Relaxed crystal structures

CaMn2Sn2 (I4/mmm), relaxed in r2SCAN:
{"group": "I4/mmm", "cell": {"a": 4.47, "c": 11.852}, "sites": [["Ca", "2a", 0, 0, 0], ["Mn", "4d", 0, 0.5, 0.25], ["Sn", "4e", 0, 0, 0.3809]]}

MgMnSn (P4/nmm), relaxed in r2SCAN:
{"group": "P4/nmm", "origin": 1, "cell": {"a": 4.281, "c": 6.856}, "sites": [["Mn", "2a", 0, 0, 0], ["Sn", "2c", 0, 0.5, 0.2569], ["Mg", "2c", 0, 0.5, 0.6826]]}

Mn6Au2Sn (Fmmm), relaxed in r2SCAN:
{"group": "Fmmm", "cell": {"a": 4.71, "b": 14.265, "c": 8.604}, "sites": [["Sn", "4a", 0, 0, 0], ["Au", "8h", 0, 0.3326, 0], ["Mn", "8i", 0, 0, 0.3328], ["Mn", "16m", 0, 0.3297, 0.3304]]}

Mn6Au2Sn (I4/mmm), relaxed in r2SCAN:
{"group": "I4/mmm", "cell": {"a": 3.383, "c": 25.632}, "sites": [["Sn", "2a", 0, 0, 0], ["Au", "4e", 0, 0, 0.3312], ["Mn", "4e", 0, 0, 0.4378], ["Mn", "4e", 0, 0, 0.115], ["Mn", "4e", 0, 0, 0.2229]]}

Mn6Au2Sn (P4/nmm), relaxed in r2SCAN:
{"group": "P4/nmm", "origin": 1, "cell": {"a": 3.351, "c": 25.924}, "sites": [["Mn", "2c", 0, 0.5, 0.0269], ["Sn", "2c", 0, 0.5, 0.9135], ["Mn", "2c", 0, 0.5, 0.1504], ["Mn", "2c", 0, 0.5, 0.7974], ["Au", "2c", 0, 0.5, 0.2566], ["Mn", "2c", 0, 0.5, 0.6889], ["Mn", "2c", 0, 0.5, 0.3645], ["Au", "2c", 0, 0.5, 0.5813], ["Mn", "2c", 0, 0.5, 0.4733]]}

Mn6Au2Sn (P4/mmm), relaxed in r2SCAN:
{"group": "P4/mmm", "cell": {"a": 3.382, "c": 25.634}, "sites": [["Au", "1a", 0, 0, 0], ["Mn", "2h", 0.5, 0.5, 0.0537], ["Mn", "2g", 0, 0, 0.1063], ["Sn", "2h", 0.5, 0.5, 0.1682], ["Mn", "2g", 0, 0, 0.2304], ["Mn", "2h", 0.5, 0.5, 0.2832], ["Au", "2g", 0, 0, 0.3371], ["Mn", "2h", 0.5, 0.5, 0.3914], ["Mn", "2g", 0, 0, 0.4457], ["Au", "1d", 0.5, 0.5, 0.5]]}

Mn6Au2Sn (P4/mmm), relaxed in r2SCAN:
{"group": "P4/mmm", "cell": {"a": 3.332, "c": 26.856}, "sites": [["Mn", "1a", 0, 0, 0], ["Sn", "2h", 0.5, 0.5, 0.07], ["Mn", "2g", 0, 0, 0.1349], ["Mn", "2h", 0.5, 0.5, 0.1848], ["Au", "2g", 0, 0, 0.2375], ["Mn", "2h", 0.5, 0.5, 0.2901], ["Mn", "2g", 0, 0, 0.3417], ["Au", "2h", 0.5, 0.5, 0.3943], ["Mn", "2g", 0, 0, 0.4471], ["Mn", "1d", 0.5, 0.5, 0.5]]}

Mn6Au2Sn (Cmcm), relaxed in r2SCAN:
{"group": "Cmcm", "cell": {"a": 4.711, "b": 26.157, "c": 4.728}, "sites": [["Mn", "4c", 0, 0.0268, 0.25], ["Mn", "4c", 0, 0.4737, 0.25], ["Au", "4c", 0, 0.9212, 0.25], ["Au", "4c", 0, 0.5811, 0.25], ["Mn", "4c", 0, 0.1341, 0.25], ["Mn", "4c", 0, 0.3653, 0.25], ["Sn", "4c", 0, 0.8037, 0.25], ["Mn", "4c", 0, 0.6882, 0.25], ["Mn", "4c", 0, 0.2455, 0.25]]}
